Relaxed surfaces of Sc3CuAl3Si2 (P-62m)

Miller indices refer to the conventional cell with roughly a = 6.7 Å, c = 3.9 Å. A slab's termination, or an adsorbate's site, needn't be the most stable one. Unless it was free, the lattice is the bulk crystal's, which may come from another functional.

A (10-10) slab with Sc2Si4 beyond the crystal's formula (Al6Cu2Sc8Si8), relaxed in r2SCAN:
24
Lattice="3.9448 0 0 0 6.6373 0 0 0 29.3729" pbc="T T F"
Si 1.972 4.202 7.711
Si 1.972 0.042 7.981
Sc 0 2.112 8.173
Sc 0 5.319 9.429
Si 1.972 3.313 9.904
Al 1.972 0.807 10.386
Sc 0 2.675 11.808
Cu 0 6.59 11.849
Al 1.972 4.996 11.853
Al 1.972 0.743 13.186
Si 1.972 3.263 13.717
Sc 0 5.205 14.192
Sc 0 1.886 15.181
Si 1.972 6.581 15.656
Al 1.972 4.061 16.187
Al 1.972 1.677 17.52
Cu 0 3.272 17.524
Sc 0 5.993 17.565
Al 1.972 4.126 18.987
Si 1.972 6.632 19.469
Sc 0 2 19.944
Sc 0 5.431 21.2
Si 1.972 3.361 21.392
Si 1.972 0.883 21.662

A (10-10) slab with Al2Sc2Si2 beyond the crystal's formula (Al8Cu2Sc8Si6), relaxed in r2SCAN:
24
Lattice="3.9448 0 0 0 6.6373 0 0 0 29.3729" pbc="T T F"
Al 1.972 4.186 7.477
Si 1.972 0.072 8.023
Sc 0 2.001 8.251
Sc 0 5.336 9.418
Si 1.972 3.338 9.869
Al 1.972 0.83 10.413
Sc 0 2.692 11.808
Al 1.972 4.994 11.84
Cu 0 6.598 11.848
Al 1.972 0.745 13.188
Si 1.972 3.268 13.722
Sc 0 5.206 14.19
Sc 0 1.888 15.183
Si 1.972 6.586 15.651
Al 1.972 4.064 16.185
Al 1.972 1.676 17.533
Cu 0 3.279 17.525
Sc 0 6.011 17.565
Al 1.972 4.149 18.96
Si 1.972 0.019 19.504
Sc 0 2.017 19.955
Sc 0 5.32 21.122
Si 1.972 3.391 21.35
Al 1.972 0.867 21.896

A (10-10) slab with Sc4Si2 beyond the crystal's formula (Al12Cu4Sc16Si10), relaxed in r2SCAN:
42
Lattice="6.6373 0 0 0 7.8896 0 0 0 28.3122" pbc="T T F"
Si 0.108 1.972 7.532
Sc 1.917 0.103 8.098
Sc 1.917 3.842 8.098
Sc 5.3 0.075 8.964
Sc 5.3 3.869 8.964
Si 3.357 5.917 9.222
Si 3.359 1.972 9.377
Al 0.785 5.917 9.834
Al 0.806 1.972 9.975
Al 5.025 1.972 11.321
Cu 6.63 3.948 11.298
Sc 2.712 3.966 11.305
Al 5.023 5.917 11.259
Sc 2.712 7.868 11.305
Cu 6.63 7.886 11.298
Al 0.789 5.917 12.644
Al 0.795 1.972 12.686
Si 3.298 1.972 13.205
Si 3.312 5.917 13.202
Sc 5.263 3.951 13.639
Sc 5.263 7.883 13.639
Sc 1.945 3.951 14.673
Sc 1.945 7.883 14.673
Si 6.617 1.972 15.107
Si 6.63 5.917 15.111
Al 4.113 1.972 15.626
Al 4.108 5.917 15.668
Al 1.706 1.972 16.991
Cu 3.311 3.948 17.014
Sc 6.031 3.966 17.007
Cu 3.311 7.886 17.014
Sc 6.031 7.868 17.007
Al 1.704 5.917 17.053
Al 4.124 1.972 18.337
Al 4.103 5.917 18.478
Si 0.04 1.972 18.935
Si 0.038 5.917 19.09
Sc 1.981 0.075 19.349
Sc 1.981 3.869 19.349
Sc 5.235 0.103 20.214
Sc 5.235 3.842 20.214
Si 3.427 1.972 20.78

A (10-10) slab with Al2Sc4Si2 beyond the crystal's formula (Al14Cu4Sc16Si10), relaxed in r2SCAN:
44
Lattice="6.6373 0 0 0 7.8896 0 0 0 29.3729" pbc="T T F"
Al 4.141 1.972 7.575
Si 0.034 1.972 8.031
Sc 2.04 0.123 8.483
Sc 2.04 3.821 8.483
Sc 5.27 0.02 9.451
Sc 5.27 3.924 9.451
Si 3.332 5.917 9.801
Si 3.345 1.972 9.981
Al 0.801 5.917 10.32
Al 0.802 1.972 10.454
Cu 6.621 3.95 11.819
Sc 2.71 3.971 11.841
Al 5.019 5.917 11.805
Sc 2.71 7.863 11.841
Cu 6.621 7.885 11.819
Al 5.022 1.972 11.874
Al 0.78 1.972 13.199
Al 0.771 5.917 13.172
Si 3.296 1.972 13.742
Si 3.3 5.917 13.736
Sc 5.246 3.953 14.179
Sc 5.246 7.882 14.179
Sc 1.927 3.953 15.194
Sc 1.927 7.882 15.194
Si 6.615 1.972 15.631
Si 6.619 5.917 15.636
Al 4.099 1.972 16.173
Al 4.089 5.917 16.201
Al 1.703 1.972 17.499
Sc 6.029 3.971 17.532
Sc 6.029 7.863 17.532
Cu 3.302 3.95 17.554
Al 1.7 5.917 17.568
Cu 3.302 7.885 17.554
Al 4.121 1.972 18.919
Al 4.12 5.917 19.053
Si 0.026 1.972 19.392
Si 0.013 5.917 19.572
Sc 1.952 0.02 19.922
Sc 1.952 3.924 19.922
Sc 5.359 0.123 20.89
Sc 5.359 3.821 20.89
Si 3.352 1.972 21.342
Al 0.822 1.972 21.798
